Relaxed point defects in Y2HfO5 (Cmcm)

Each is one defect in a periodic cell, named by the atoms that it adds and removes. Nearby atoms may have rearranged, and its site needn't be the most stable one. Unless it was free, the lattice is the bulk crystal's, which may come from another functional.

O in place of one Y atom (Hf10O51Y19, charge -5), loosely relaxed in r2SCAN:
80
Lattice="0 0 -10.8348 0 11.1871 0 10.2271 5.5936 0" pbc="T T T"
Y 2.02 7.129 -10.095
Y 6.19 7.182 -10.065
Y 8.183 12.686 -10.086
Y 4.04 12.774 -10.068
O 2.145 2.433 -9.753
O 4.095 7.94 -9.85
O 10.212 13.438 -9.82
O 6.123 13.521 -9.843
O 8.1 7.993 -9.741
O 6.124 5.047 -9.489
O 1.847 5.062 -9.543
O 4.132 10.637 -9.495
O 8.398 10.616 -9.524
O 0.01 10.529 -9.427
O 4.179 2.979 -8.055
Hf 1.996 3.633 -8.139
Hf 6.146 3.61 -8.077
O 2.066 8.56 -8.07
Hf 4.081 9.205 -8.076
Hf 8.266 9.189 -8.11
O 8.146 14.114 -8.081
O 6.058 8.56 -8.043
Hf 10.198 14.764 -8.047
O 0.018 3.246 -7.896
O 6.166 5.056 -6.667
O 4.039 10.653 -6.666
O 2.216 5.07 -6.647
O 8.049 10.62 -6.608
O 10.063 16.06 -6.524
O 2.104 2.337 -6.432
O 0 7.689 -6.439
O 8.174 7.846 -6.389
Y 0.052 1.498 -6.314
O 4.076 7.97 -6.282
O 6.154 13.548 -6.289
Y 2.029 7.15 -6.061
Y 6.145 7.183 -6.097
Y 8.2 12.728 -6.058
Y 4.094 12.772 -6.093
O 10.212 8.75 -4.708
Y 1.975 4.008 -4.646
Y 6.16 4.02 -4.648
Y 4.065 9.626 -4.635
Y 8.268 9.629 -4.548
O 0.635 0.743 -4.39
O 4.092 3.253 -4.431
O 2 8.871 -4.351
O 6.131 8.854 -4.409
Y 0.014 9.893 -4.264
O 8.212 14.478 -4.345
O 2.078 6.139 -4.074
O 6.051 6.122 -4.096
O 4.191 11.732 -4.079
O 8.107 11.76 -4.065
Hf 0.011 1.951 -2.754
O 8.135 7.982 -2.796
O 2.106 2.564 -2.73
Hf 6.136 7.548 -2.668
Hf 4.083 13.177 -2.662
Hf 2.011 7.519 -2.612
O 4.081 8.228 -2.649
Hf 8.192 13.124 -2.597
O 10.219 13.645 -2.575
O 6.124 13.839 -2.643
O 9.89 5.493 -2.259
O 10.095 9.786 -2.282
O 4.058 11.714 -1.261
O 2.135 6.107 -1.231
O 6.091 6.116 -1.248
O 8.029 11.69 -1.227
O 6.216 8.835 -0.957
O 4.029 3.244 -0.924
O 2.038 8.883 -0.899
O 8.161 14.423 -0.859
O 0.07 2.296 -0.78
Y 1.724 3.818 -0.74
Y 6.095 4.012 -0.661
Y 8.505 9.396 -0.739
Y 4.132 9.605 -0.674
Y 10.187 15.374 -0.596

O in place of one Y atom (Hf10O51Y19, charge -4, atomic moments summing to 0.8 μB), loosely relaxed in r2SCAN:
80
Lattice="0 0 -10.8348 0 11.1871 0 10.2271 5.5936 0" pbc="T T T"
Y 2.027 7.142 -10.083
Y 6.174 7.166 -10.068
Y 8.18 12.704 -10.086
Y 4.045 12.765 -10.067
O 2.138 2.425 -9.764
O 4.095 7.937 -9.85
O 8.087 7.996 -9.759
O 10.212 13.433 -9.819
O 6.122 13.518 -9.848
O 6.116 5.037 -9.495
O 1.899 5.072 -9.519
O 4.128 10.631 -9.496
O 8.337 10.63 -9.52
O 0.01 10.542 -9.45
O 4.17 2.961 -8.053
Hf 1.994 3.619 -8.136
Hf 6.143 3.599 -8.08
O 2.059 8.559 -8.073
Hf 4.074 9.199 -8.078
Hf 8.24 9.188 -8.127
O 8.15 14.118 -8.083
Hf 10.201 14.783 -8.067
O 6.058 8.547 -8.042
O 0.003 3.256 -7.898
O 6.158 5.045 -6.67
O 2.213 5.058 -6.651
O 4.039 10.645 -6.667
O 8.005 10.638 -6.658
O 10.071 16.083 -6.543
O 2.087 2.328 -6.42
O 8.162 7.877 -6.372
O 10.226 13.323 -6.43
Y 0.031 1.507 -6.343
O 4.064 7.953 -6.288
O 6.156 13.54 -6.29
Y 2.018 7.141 -6.064
Y 6.119 7.163 -6.111
Y 8.204 12.734 -6.062
Y 4.098 12.764 -6.099
Y 2.008 3.996 -4.676
Y 6.159 4.007 -4.65
Y 8.193 9.602 -4.672
O 10.201 8.805 -4.614
Y 4.056 9.615 -4.644
O 0.534 0.749 -4.411
O 4.096 3.246 -4.427
O 6.112 8.835 -4.427
O 1.996 8.863 -4.352
Y 0.014 9.863 -4.305
O 8.218 14.465 -4.345
O 2.051 6.119 -4.066
O 6.091 6.116 -4.096
O 4.181 11.719 -4.084
O 8.166 11.72 -4.07
Hf 0.018 1.934 -2.803
O 8.156 8.051 -2.791
O 2.096 2.529 -2.723
Hf 6.147 7.55 -2.673
O 4.086 8.211 -2.658
Hf 4.083 13.158 -2.666
O 6.135 13.812 -2.656
Hf 2.024 7.516 -2.613
Hf 8.196 13.109 -2.611
O 10.223 13.657 -2.578
O 9.967 5.561 -2.198
O 10.221 9.727 -2.024
O 6.119 6.114 -1.258
O 4.069 11.708 -1.258
O 2.173 6.109 -1.221
O 8.049 11.678 -1.231
O 6.2 8.835 -0.959
O 4.049 3.246 -0.937
O 2.037 8.87 -0.905
O 8.171 14.415 -0.88
O 0.023 2.464 -0.783
Y 1.839 3.874 -0.676
Y 6.109 4.003 -0.669
Y 8.405 9.449 -0.667
Y 4.122 9.599 -0.676
Y 10.198 15.341 -0.591
